Relaxed structures from a DFT study of interstitial H in amorphous InGaZnO4 of low density (5.53 g/cm³)

They can include metastable forms and reference structures, such as a clean host or a free molecule. Learned potentials proposed many of the starting structures, and made any amorphous part.

A periodic cell (Ga24HIn24O96Zn24, charge +1), relaxed in HSE06:
169
Lattice="13.1141 0 0 0 13.1141 0 0 0 13.1141" pbc="T T T"
Ga 7.349 3.409 0.029
O 5.589 2.957 0.39
O 11.46 6.04 0.448
In 9.413 6.322 0.406
O 11.824 9.882 0.414
O 11.918 0.431 0.485
O 7.986 1.689 0.567
O 1.993 2.253 0.726
O 3.569 5.271 0.656
Zn 0.635 10.086 0.651
Zn 1.916 4.171 0.864
O 6.488 9.29 0.929
O 6.13 12.324 0.904
O 8.192 4.65 1.096
O 3.737 8.239 1.069
Ga 4.701 9.854 1.076
In 7.7 11.013 1.055
O 2.062 12.322 1.395
Ga 2.581 0.885 1.741
Ga 4.324 6.629 1.661
O 6.147 6.555 1.704
O 9.749 0.386 1.987
In 10.759 9.139 2.031
O 4.362 1.053 2.145
O 9.379 10.607 2.121
Zn 4.796 2.993 2.157
Zn 12.297 5.822 2.211
O 9.326 7.556 2.15
Ga 11.55 0.65 2.274
Ga 8.348 1.49 2.391
O 0.87 4.623 2.493
O 12.318 7.737 2.53
O 1.259 9.774 2.466
O 4.223 10.811 2.592
O 11.679 2.421 2.838
Ga 2.411 11.153 2.778
Ga 7.601 4.545 2.905
In 5.454 12.577 2.933
In 7.342 7.747 2.996
O 8.815 3.071 3.243
O 3.466 6.408 3.294
O 6.959 11.182 3.266
O 1.819 1.503 3.4
Zn 0.33 2.841 3.368
O 6.009 3.833 3.363
O 7.045 0.846 3.501
O 3.303 3.549 3.646
Ga 2.276 5.068 3.643
Ga 0.114 8.907 3.604
O 12.402 12.869 3.595
H 2.513 2.192 3.661
O 11.183 5.138 3.706
Ga 10.507 3.442 3.824
Zn 9.908 6.606 3.822
O 8.055 5.959 3.929
O 5.533 8.278 3.913
O 11.688 9.94 3.887
Zn 8.792 10.935 3.945
O 2.1 11.773 4.446
O 8.08 9.099 4.509
Ga 4.482 7.058 4.688
Ga 11.567 11.592 4.655
In 6.082 10.064 4.776
In 0.91 0.224 5.066
In 4.85 3.644 5.127
O 9.857 11.943 5.178
Ga 6.728 1.12 5.271
O 1.647 5.499 5.298
O 0.473 8.24 5.262
O 5.003 11.817 5.33
O 4.92 1.588 5.376
O 0.267 2.211 5.378
O 10.376 7.248 5.604
O 10.442 3.367 5.686
O 5.134 5.646 5.688
O 3.415 8.028 5.793
Ga 1.783 7.224 6.03
Zn 3.139 11.634 6.006
O 7.139 2.728 6.129
Zn 8.83 8.398 6.126
O 12.722 11.949 6.058
Zn 1.333 3.744 6.226
In 10.996 5.346 6.405
Zn 11.98 8.175 6.387
O 7.346 12.968 6.476
Zn 3.589 1.33 6.795
O 3.1 3.267 6.813
O 6.014 9.701 6.835
O 2.112 0.149 6.909
In 11.969 2.195 6.945
O 12.693 4.172 7.064
In 8.863 2.962 7.2
In 9.223 12.371 7.18
Zn 4.323 8.863 7.298
O 7.658 7.3 7.424
O 8.921 10.023 7.357
In 5.727 11.914 7.422
O 10.128 1.36 7.521
In 5.903 6.006 7.546
O 3.558 10.621 7.61
O 9.411 4.879 7.732
O 11.923 6.681 7.746
O 11.938 9.474 7.75
Ga 12.564 11.193 7.707
Zn 6.093 2.151 7.76
O 1.611 7.076 7.81
O 4.962 0.661 8.143
O 5.375 4.004 8.223
Zn 0.352 5.614 8.167
O 10.942 11.865 8.349
In 7.293 9.39 8.483
O 12.622 1.162 8.625
Ga 8.652 6.247 8.647
O 4.671 7.375 8.599
Zn 10.337 9.951 8.759
O 7.561 2.673 8.946
In 3.376 3.747 8.897
O 0.815 11.405 8.915
Ga 2.6 10.795 9.134
In 1.402 0.425 9.151
Zn 2.755 7.446 9.247
O 6.503 11.185 9.187
O 1.551 4.613 9.27
O 8.697 13.074 9.327
O 7.014 5.703 9.424
Zn 11.702 7.528 9.465
In 10.818 0.462 9.614
O 2.915 1.908 9.733
O 9.72 7.255 9.678
Ga 6.425 4.026 9.984
Zn 4.576 0.44 10.13
O 2.413 9.239 10.11
O 3.054 12.27 10.072
Zn 5.81 7.155 10.284
O 7.1 8.507 10.295
O 9.217 9.999 10.339
Ga 7.992 1.525 10.378
Zn 7.919 11.671 10.47
O 4.628 4.328 10.673
O 11.986 9.104 10.665
O 12.705 6.331 10.79
Ga 1.112 5.386 10.879
Zn 0.617 9.838 10.885
O 6.431 0.668 11.002
O 2.593 6.564 11.036
Ga 8.768 8.12 11.048
O 9.716 1.545 11.149
O 0.731 0.87 11.184
O 7.46 3.344 11.34
O 11.354 12.314 11.31
In 2.295 2.074 11.779
Ga 3.864 5.415 11.938
In 10.594 10.4 11.889
O 1.894 4.176 12.01
O 4.905 7.047 11.955
O 3.792 0.613 12.184
O 7.953 6.773 12.158
In 3.041 8.422 12.17
O 0.931 11.332 12.203
Zn 2.896 11.946 12.194
Ga 12.912 12.808 12.208
In 12.177 7.671 12.403
O 10.036 8.299 12.449
O 8.795 11.709 12.45
O 0.992 8.527 12.575
O 3.856 10.321 12.612
In 9.816 0.426 12.893
In 5.713 0.916 12.984
Zn 6.467 7.51 13.105

A periodic cell (Ga24HIn24O96Zn24, charge +1), relaxed in r2SCAN:
169
Lattice="13.1141 0 0 0 13.1141 0 0 0 13.1141" pbc="T T T"
Ga 7.27 3.427 0.023
Zn 6.47 7.476 0.008
O 5.479 3.038 0.337
In 9.421 6.303 0.4
O 11.848 9.83 0.414
O 11.931 0.398 0.479
O 11.478 6.02 0.496
O 7.838 1.676 0.577
O 3.553 5.292 0.683
Zn 0.662 10.094 0.66
O 1.782 2.278 0.789
Zn 1.916 4.198 0.885
O 6.04 12.248 0.885
O 6.519 9.242 0.998
O 8.183 4.636 1.078
O 3.759 8.262 1.09
Ga 4.73 9.881 1.097
In 7.691 11.019 1.073
O 2.038 12.252 1.412
Ga 2.673 0.834 1.491
O 6.141 6.506 1.713
Ga 4.318 6.647 1.691
O 9.742 0.437 1.944
O 4.402 1.1 2.115
Zn 4.737 3.088 2.128
O 9.332 7.562 2.139
In 10.769 9.148 2.067
O 9.416 10.658 2.12
Ga 11.557 0.649 2.259
Zn 12.305 5.81 2.266
Ga 8.325 1.524 2.375
O 0.859 4.636 2.506
O 1.268 9.731 2.469
O 12.306 7.72 2.586
O 4.23 10.795 2.643
O 11.735 2.43 2.795
Ga 2.408 11.125 2.813
Ga 7.615 4.56 2.895
In 7.333 7.773 2.96
In 5.432 12.598 2.965
Zn 0.452 2.744 3.217
O 8.849 3.089 3.226
O 6.97 11.2 3.249
O 1.885 1.365 3.333
O 6.041 3.798 3.337
O 3.429 6.445 3.313
O 7.067 0.833 3.504
H 2.589 2.001 3.625
O 3.322 3.572 3.607
Ga 0.129 8.899 3.637
O 12.395 12.853 3.58
Ga 2.267 5.073 3.659
Ga 10.556 3.409 3.814
O 11.197 5.141 3.812
Zn 9.907 6.627 3.813
O 8.057 5.978 3.926
O 5.514 8.277 3.891
O 11.698 9.936 3.929
Zn 8.791 10.958 3.946
O 8.082 9.118 4.491
O 2.04 11.647 4.509
Ga 4.468 7.075 4.703
In 6.063 10.069 4.748
Ga 11.564 11.6 4.673
In 0.932 0.207 5.023
In 4.878 3.642 5.103
O 9.847 11.962 5.175
Ga 6.726 1.114 5.265
O 4.902 1.563 5.301
O 0.301 2.198 5.318
O 1.653 5.494 5.323
O 0.487 8.243 5.3
O 4.984 11.831 5.302
O 10.381 7.279 5.589
O 10.452 3.275 5.67
O 5.138 5.651 5.673
O 3.418 8.047 5.834
Zn 3.135 11.618 6.031
O 7.107 2.743 6.111
Ga 1.789 7.215 6.066
Zn 8.844 8.421 6.104
O 12.685 12.025 6.091
Zn 1.332 3.711 6.194
In 11.031 5.326 6.315
Zn 11.972 8.18 6.391
O 7.344 12.969 6.477
Zn 3.588 1.32 6.72
O 3.1 3.25 6.805
O 6.025 9.709 6.819
O 2.119 0.144 6.918
In 11.974 2.139 6.886
O 12.695 4.141 7.033
In 8.861 2.94 7.182
In 9.219 12.344 7.193
Zn 4.337 8.883 7.327
O 7.677 7.326 7.409
O 8.944 10.027 7.356
In 5.733 11.893 7.417
O 10.113 1.323 7.548
In 5.917 6.013 7.532
O 9.416 4.881 7.65
Zn 6.082 2.159 7.748
O 11.928 6.66 7.732
O 3.617 10.669 7.659
Ga 12.582 11.223 7.729
O 1.624 7.026 7.848
O 11.984 9.485 7.75
O 4.952 0.663 8.081
O 5.377 4.002 8.205
Zn 0.344 5.566 8.154
O 10.942 11.85 8.392
In 7.304 9.366 8.481
O 12.622 1.155 8.605
Ga 8.685 6.24 8.6
O 4.7 7.393 8.611
Zn 10.375 9.916 8.761
O 7.553 2.656 8.939
In 3.373 3.743 8.897
O 0.859 11.429 8.931
In 1.413 0.451 9.138
Zn 2.788 7.463 9.246
Ga 2.651 10.836 9.191
O 6.505 11.169 9.204
O 1.503 4.537 9.285
O 7.043 5.7 9.401
O 8.643 13.064 9.368
Zn 11.722 7.508 9.458
In 10.79 0.481 9.613
O 9.737 7.233 9.667
O 2.973 1.891 9.806
Zn 4.601 0.462 10.031
Ga 6.428 4.027 9.968
O 2.446 9.253 10.119
O 3.11 12.306 10.164
Zn 5.827 7.119 10.303
O 7.092 8.5 10.313
O 9.23 9.964 10.32
Ga 7.93 1.511 10.402
Zn 7.95 11.597 10.471
O 4.635 4.361 10.648
O 11.997 9.09 10.655
O 12.698 6.328 10.807
Ga 1.12 5.402 10.866
Zn 0.634 9.801 10.877
O 6.273 0.761 11.019
O 2.606 6.567 11.013
Ga 8.764 8.082 11.039
O 0.678 0.878 11.154
O 9.67 1.55 11.168
O 7.453 3.345 11.336
O 11.319 12.31 11.321
In 2.206 2.098 11.815
In 10.6 10.366 11.889
O 1.941 4.213 12.018
Ga 3.854 5.393 11.953
O 4.912 7.03 11.971
O 7.938 6.733 12.147
In 3.079 8.416 12.178
O 0.923 11.311 12.18
Zn 2.88 11.915 12.25
Ga 12.906 12.785 12.192
In 12.195 7.663 12.439
O 10.035 8.264 12.438
O 8.766 11.674 12.434
O 3.544 0.629 12.612
O 1.021 8.527 12.577
O 3.902 10.325 12.611
In 9.824 0.386 12.876
In 5.633 0.93 13.06

A periodic cell (Ga24HIn24O96Zn24, charge +1), relaxed in HSE06:
169
Lattice="13.1141 0 0 0 13.1141 0 0 0 13.1141" pbc="T T T"
Ga 7.327 3.405 0.054
O 5.554 2.985 0.414
O 11.443 6.026 0.44
In 9.395 6.304 0.417
O 11.816 9.869 0.435
O 11.907 0.419 0.493
O 7.95 1.682 0.593
O 3.648 5.339 0.59
Zn 0.629 10.071 0.675
Zn 2.017 4.323 0.79
O 1.726 2.335 0.867
O 6.458 9.35 0.872
O 6.081 12.333 0.911
O 8.19 4.63 1.13
O 3.734 8.279 1.064
Ga 4.686 9.909 1.068
In 7.678 11.036 1.063
O 2.003 12.292 1.417
Ga 2.678 0.85 1.516
O 6.164 6.604 1.683
Ga 4.345 6.686 1.666
O 9.735 0.352 1.984
In 10.744 9.127 2.05
O 9.363 10.595 2.119
O 4.377 1.082 2.181
Zn 4.815 3.019 2.208
Zn 12.31 5.826 2.19
O 9.329 7.528 2.169
Ga 11.535 0.579 2.29
Ga 8.362 1.483 2.403
O 0.914 4.719 2.359
Zn 0.518 2.698 2.48
O 12.312 7.734 2.521
O 1.25 9.763 2.491
O 4.203 10.832 2.607
O 11.787 2.365 2.784
Ga 2.384 11.163 2.813
Ga 7.687 4.472 2.966
In 7.359 7.68 3.048
In 5.44 12.59 2.97
O 1.805 1.405 3.325
O 8.931 3.032 3.252
O 3.458 6.405 3.274
O 6.952 11.188 3.263
O 6.071 3.798 3.411
O 7.061 0.842 3.51
H 2.471 2.067 3.63
O 3.315 3.567 3.599
Ga 2.25 5.057 3.615
Ga 0.106 8.886 3.617
O 12.378 12.782 3.591
O 11.236 5.113 3.699
Ga 10.659 3.383 3.831
Zn 9.953 6.565 3.824
O 5.529 8.255 3.904
O 11.663 9.889 3.93
Zn 8.784 10.924 3.944
O 8.098 5.915 3.969
O 8.07 9.087 4.51
O 2.069 11.728 4.499
Ga 4.456 7.055 4.682
In 6.059 10.053 4.746
Ga 11.564 11.543 4.697
In 0.888 0.219 5.018
In 4.813 3.652 5.126
O 9.849 11.919 5.187
Ga 6.75 1.13 5.274
O 1.65 5.469 5.281
O 0.47 8.205 5.267
O 4.982 11.808 5.319
O 4.937 1.596 5.367
O 0.288 2.091 5.534
O 10.395 7.227 5.609
O 10.479 3.326 5.689
O 5.122 5.65 5.68
O 3.4 8.033 5.79
Ga 1.782 7.191 6.027
O 7.172 2.724 6.135
Zn 1.304 3.666 6.144
Zn 8.854 8.384 6.111
Zn 3.117 11.64 6.054
O 12.717 11.939 6.086
In 11.025 5.319 6.403
Zn 11.989 8.168 6.407
O 7.359 12.954 6.464
Zn 3.572 1.319 6.744
O 3.101 3.257 6.797
O 6.01 9.694 6.806
O 2.127 0.123 6.974
In 11.981 2.153 6.997
O 12.698 4.155 7.067
In 8.886 2.948 7.209
In 9.227 12.352 7.181
Zn 4.311 8.88 7.287
O 7.668 7.291 7.409
O 8.943 10.004 7.356
In 5.742 11.898 7.394
In 5.905 6.004 7.532
O 10.116 1.334 7.563
Zn 6.094 2.172 7.736
O 9.427 4.865 7.726
O 3.596 10.65 7.669
Ga 12.579 11.204 7.742
O 11.946 6.667 7.75
O 1.64 7.038 7.811
O 11.971 9.475 7.769
O 4.974 0.661 8.079
Zn 0.378 5.576 8.142
O 5.371 4.006 8.207
In 7.293 9.37 8.444
O 10.933 11.858 8.376
Ga 8.667 6.239 8.629
O 4.689 7.392 8.582
O 12.593 1.158 8.714
Zn 10.358 9.928 8.764
In 3.381 3.722 8.888
O 7.543 2.666 8.963
O 0.844 11.419 8.956
In 1.395 0.439 9.154
Zn 2.774 7.469 9.237
Ga 2.644 10.839 9.2
O 6.514 11.169 9.167
O 1.56 4.577 9.274
O 7.026 5.701 9.407
O 8.636 13.072 9.374
Zn 11.72 7.502 9.47
In 10.769 0.461 9.642
O 9.734 7.237 9.672
O 2.951 1.893 9.815
Zn 4.591 0.458 10.002
Ga 6.442 4.027 9.981
O 2.426 9.253 10.121
Zn 5.841 7.178 10.249
O 3.096 12.309 10.18
O 7.134 8.518 10.273
O 9.246 9.983 10.345
Ga 7.924 1.514 10.411
Zn 7.958 11.585 10.453
O 4.654 4.363 10.649
O 11.982 9.086 10.674
O 12.72 6.332 10.8
Ga 1.133 5.402 10.856
Zn 0.609 9.821 10.883
O 6.25 0.778 11.024
O 2.615 6.572 11.022
Ga 8.785 8.098 11.042
O 0.696 0.849 11.198
O 9.658 1.538 11.178
O 11.309 12.306 11.331
O 7.449 3.346 11.364
In 2.163 2.112 11.817
Ga 3.958 5.5 11.888
O 4.93 7.137 11.918
In 10.59 10.38 11.915
O 1.861 4.169 11.995
O 7.945 6.769 12.157
In 3.043 8.453 12.168
O 0.887 11.311 12.204
Ga 12.874 12.78 12.216
Zn 2.818 11.959 12.265
In 12.174 7.66 12.415
O 10.031 8.285 12.457
O 8.768 11.696 12.45
O 0.992 8.52 12.581
O 3.832 10.362 12.608
O 3.494 0.698 12.677
In 9.794 0.409 12.903
In 5.618 0.941 13.04
Zn 6.486 7.582 13.096

A periodic cell (Ga24HIn24O96Zn24, charge +1), relaxed in r2SCAN:
169
Lattice="13.1141 0 0 0 13.1141 0 0 0 13.1141" pbc="T T T"
Ga 7.25 3.455 0.03
Zn 6.445 7.475 0.013
O 5.463 3.065 0.308
In 9.397 6.325 0.398
O 11.838 9.799 0.416
O 11.975 0.438 0.499
O 11.452 6.043 0.498
O 7.82 1.705 0.601
Zn 0.65 10.065 0.626
O 2.062 2.291 0.745
O 3.517 5.355 0.67
Zn 1.912 4.199 0.882
O 6.054 12.209 0.875
O 3.766 8.34 1.041
O 6.553 9.251 0.983
Ga 4.778 9.947 1.028
O 8.156 4.67 1.087
In 7.727 11.025 1.114
O 2.252 12.303 1.307
O 6.091 6.542 1.726
Ga 4.267 6.716 1.674
Ga 2.591 0.921 1.832
O 9.764 0.492 1.935
O 4.436 1.092 2.066
Zn 4.688 3.127 2.079
O 9.32 7.577 2.147
In 10.778 9.144 2.096
O 9.448 10.678 2.163
Ga 11.584 0.696 2.283
Zn 12.295 5.821 2.266
Ga 8.328 1.548 2.391
O 1.259 9.773 2.424
O 0.837 4.658 2.482
O 12.339 7.734 2.571
O 4.265 10.781 2.617
Ga 2.446 11.135 2.743
O 11.761 2.467 2.83
Ga 7.597 4.553 2.912
In 7.317 7.786 2.96
In 5.439 12.598 2.951
O 8.86 3.111 3.234
O 1.649 1.286 3.331
Zn 0.498 2.779 3.313
O 6.055 3.721 3.327
O 3.36 6.565 3.292
O 6.975 11.199 3.264
O 7.104 0.8 3.526
O 3.342 3.688 3.499
Ga 2.249 5.134 3.615
Ga 0.154 8.927 3.621
O 12.326 12.82 3.587
Ga 10.566 3.418 3.834
O 11.192 5.161 3.832
Zn 9.878 6.614 3.816
O 8.027 5.988 3.925
O 5.532 8.285 3.942
O 11.694 9.909 3.963
Zn 8.785 10.969 3.977
O 2.018 11.609 4.441
O 8.073 9.132 4.515
Ga 4.46 7.065 4.688
Ga 11.544 11.582 4.69
In 6.068 10.081 4.773
In 0.918 0.206 4.971
In 4.79 3.611 5.042
O 9.834 11.95 5.221
Ga 6.746 1.112 5.277
O 1.657 5.508 5.305
O 0.508 8.267 5.284
O 4.944 11.813 5.278
O 4.925 1.551 5.363
O 0.289 2.199 5.389
O 5.121 5.626 5.638
O 10.379 7.287 5.579
O 10.456 3.285 5.691
O 3.439 8.047 5.839
Ga 1.799 7.227 6.048
Zn 3.075 11.595 5.981
O 7.154 2.709 6.135
Zn 8.874 8.432 6.099
O 12.696 12.008 6.082
Zn 1.328 3.722 6.174
In 11.04 5.335 6.309
Zn 11.984 8.188 6.362
O 7.304 12.922 6.503
Zn 3.564 1.32 6.748
O 3.11 3.264 6.769
O 2.124 0.106 6.894
In 11.991 2.154 6.928
O 6.037 9.814 6.902
O 12.699 4.168 7.045
In 8.882 2.951 7.207
In 9.214 12.366 7.216
Zn 4.349 8.88 7.321
O 7.662 7.332 7.389
O 8.934 10.041 7.387
In 5.622 11.939 7.38
In 5.907 5.987 7.497
O 10.129 1.332 7.584
O 3.606 10.659 7.624
Zn 6.08 2.15 7.743
O 9.426 4.898 7.658
O 11.913 6.683 7.726
O 11.948 9.48 7.733
Ga 12.566 11.211 7.71
O 1.61 7.068 7.828
Zn 0.34 5.603 8.145
O 4.951 0.664 8.164
O 5.386 3.999 8.202
O 10.943 11.846 8.401
In 7.346 9.311 8.47
O 12.639 1.151 8.639
Ga 8.681 6.25 8.59
O 4.712 7.386 8.587
Zn 10.379 9.928 8.797
O 7.556 2.658 8.948
In 3.368 3.773 8.866
O 0.806 11.391 8.944
In 1.432 0.433 9.149
Ga 2.595 10.815 9.137
Zn 2.787 7.443 9.229
O 1.517 4.594 9.265
O 8.639 13.025 9.337
O 7.042 5.709 9.385
Zn 11.71 7.529 9.446
O 6.402 11.175 9.364
In 10.82 0.471 9.619
O 9.692 7.314 9.632
O 2.938 1.934 9.735
Ga 6.426 4.033 9.966
H 5.699 10.858 9.952
O 2.443 9.24 10.084
O 3.086 12.282 10.06
Zn 4.555 0.519 10.178
Zn 5.828 7.094 10.29
O 7.035 8.551 10.318
O 9.188 10.008 10.341
Ga 7.95 1.529 10.41
O 4.632 4.383 10.636
O 11.975 9.119 10.639
Zn 8.036 11.698 10.599
O 12.683 6.341 10.794
Ga 1.112 5.413 10.864
Zn 0.624 9.834 10.853
O 2.599 6.582 11.003
Ga 8.73 8.117 11.046
O 6.425 0.65 11.054
O 0.748 0.881 11.188
O 9.69 1.533 11.151
O 7.453 3.361 11.341
O 11.345 12.323 11.349
In 2.314 2.1 11.799
Ga 3.836 5.409 11.946
In 10.61 10.376 11.902
O 1.928 4.219 12.009
O 4.908 7.045 11.951
O 7.914 6.755 12.129
In 3.085 8.453 12.137
O 3.809 0.627 12.151
O 0.942 11.316 12.199
Ga 12.944 12.81 12.213
Zn 2.906 11.979 12.329
In 12.184 7.667 12.431
O 10.013 8.277 12.423
O 1.017 8.532 12.529
O 3.98 10.361 12.51
O 8.82 11.697 12.488
In 9.876 0.422 12.895
In 5.677 0.933 13.08

A periodic cell (Ga24HIn24O96Zn24, charge +1), relaxed in HSE06:
169
Lattice="13.1141 0 0 0 13.1141 0 0 0 13.1141" pbc="T T T"
Ga 7.316 3.437 0.036
Zn 6.445 7.517 0.002
O 5.548 3.011 0.363
In 9.389 6.337 0.411
O 11.821 9.814 0.421
O 11.928 0.448 0.476
O 11.434 6.055 0.482
O 7.942 1.713 0.585
O 3.551 5.338 0.65
Zn 0.629 10.068 0.636
O 2.075 2.282 0.74
Zn 1.934 4.19 0.872
O 6.51 9.309 0.899
O 6.13 12.302 0.883
O 3.741 8.309 1.03
Ga 4.735 9.912 1.022
O 8.17 4.675 1.105
In 7.718 11.02 1.086
O 2.227 12.315 1.315
O 6.107 6.596 1.723
Ga 4.283 6.699 1.661
Ga 2.576 0.923 1.848
O 9.763 0.436 1.966
O 4.409 1.071 2.107
Zn 4.734 3.066 2.125
In 10.765 9.136 2.08
O 9.406 10.629 2.143
Zn 12.298 5.819 2.242
O 9.313 7.568 2.164
Ga 11.576 0.682 2.274
Ga 8.352 1.518 2.4
O 1.254 9.78 2.434
O 0.858 4.661 2.469
O 12.329 7.739 2.55
O 4.254 10.8 2.58
Ga 2.435 11.146 2.741
O 11.743 2.446 2.837
Ga 7.625 4.521 2.932
In 5.457 12.591 2.916
In 7.333 7.738 3.021
O 8.871 3.084 3.242
O 1.625 1.301 3.334
Zn 0.475 2.786 3.295
O 3.392 6.542 3.284
O 6.96 11.187 3.262
O 6.062 3.745 3.361
O 7.093 0.81 3.522
O 3.352 3.685 3.518
Ga 2.261 5.129 3.607
Ga 0.136 8.923 3.609
O 12.329 12.812 3.572
Ga 10.571 3.42 3.846
O 11.199 5.148 3.785
Zn 9.904 6.597 3.826
O 8.052 5.957 3.941
O 11.684 9.912 3.936
O 5.55 8.283 3.965
Zn 8.782 10.952 3.956
O 2.033 11.641 4.433
O 8.069 9.119 4.528
Ga 4.463 7.064 4.688
Ga 11.544 11.58 4.672
In 6.074 10.085 4.776
In 0.909 0.212 4.964
In 4.781 3.633 5.053
O 9.834 11.929 5.212
Ga 6.76 1.118 5.277
O 1.665 5.507 5.291
O 0.496 8.248 5.264
O 4.951 11.805 5.293
O 4.956 1.599 5.42
O 0.273 2.193 5.404
O 10.386 7.258 5.603
O 10.463 3.325 5.706
O 5.119 5.635 5.656
O 3.432 8.044 5.823
Ga 1.796 7.226 6.03
Zn 3.076 11.616 5.984
O 7.206 2.691 6.146
Zn 8.876 8.415 6.108
O 12.698 12 6.059
Zn 1.326 3.72 6.166
In 11.028 5.335 6.367
Zn 12 8.177 6.384
O 7.313 12.913 6.492
Zn 3.559 1.332 6.766
O 3.101 3.272 6.791
O 2.119 0.12 6.882
In 11.997 2.169 6.946
O 6.032 9.814 6.899
O 12.701 4.172 7.057
In 8.897 2.956 7.229
In 9.221 12.376 7.194
Zn 4.336 8.888 7.304
O 7.648 7.312 7.4
O 8.927 10.028 7.393
In 5.632 11.944 7.369
In 5.885 5.987 7.517
O 10.141 1.344 7.571
O 3.596 10.659 7.629
Zn 6.085 2.162 7.728
O 9.429 4.89 7.707
O 11.921 6.682 7.746
O 11.942 9.498 7.721
Ga 12.56 11.22 7.69
O 1.616 7.074 7.808
Zn 0.359 5.607 8.143
O 4.963 0.659 8.159
O 5.374 4.004 8.214
In 7.338 9.306 8.45
O 10.936 11.862 8.369
Ga 8.657 6.243 8.613
O 4.699 7.395 8.582
O 12.63 1.161 8.65
Zn 10.378 9.944 8.787
In 3.366 3.76 8.878
O 0.801 11.409 8.916
O 7.55 2.669 8.953
Ga 2.577 10.819 9.129
In 1.413 0.432 9.157
Zn 2.768 7.448 9.233
O 1.546 4.623 9.271
O 6.416 11.174 9.343
O 8.646 13.032 9.32
O 7.019 5.709 9.396
Zn 11.692 7.492 9.479
In 10.817 0.464 9.614
O 9.683 7.299 9.643
O 2.913 1.932 9.735
H 5.719 10.86 9.93
Ga 6.423 4.032 9.979
O 2.42 9.248 10.083
O 3.061 12.284 10.054
Zn 4.538 0.513 10.161
Zn 5.827 7.128 10.282
O 7.058 8.559 10.296
Ga 7.956 1.531 10.395
O 9.21 10.008 10.35
O 4.63 4.369 10.65
O 11.972 9.104 10.648
Zn 8.07 11.689 10.577
O 12.686 6.325 10.817
Ga 1.112 5.401 10.877
Zn 0.612 9.836 10.872
O 6.422 0.674 11.036
O 2.591 6.585 11.016
Ga 8.744 8.126 11.049
O 9.691 1.517 11.138
O 0.744 0.878 11.194
O 7.461 3.367 11.344
O 11.352 12.307 11.311
In 2.3 2.09 11.801
Ga 3.85 5.43 11.932
O 4.903 7.065 11.938
In 10.618 10.384 11.905
O 1.915 4.201 12.007
O 3.809 0.632 12.142
O 7.925 6.783 12.145
In 3.054 8.451 12.139
O 0.914 11.327 12.207
Ga 12.914 12.816 12.202
Zn 2.881 11.987 12.337
In 12.173 7.668 12.428
O 10.019 8.29 12.43
O 0.997 8.531 12.539
O 3.927 10.352 12.524
O 8.832 11.71 12.483
In 9.829 0.453 12.912
In 5.683 0.943 13.033
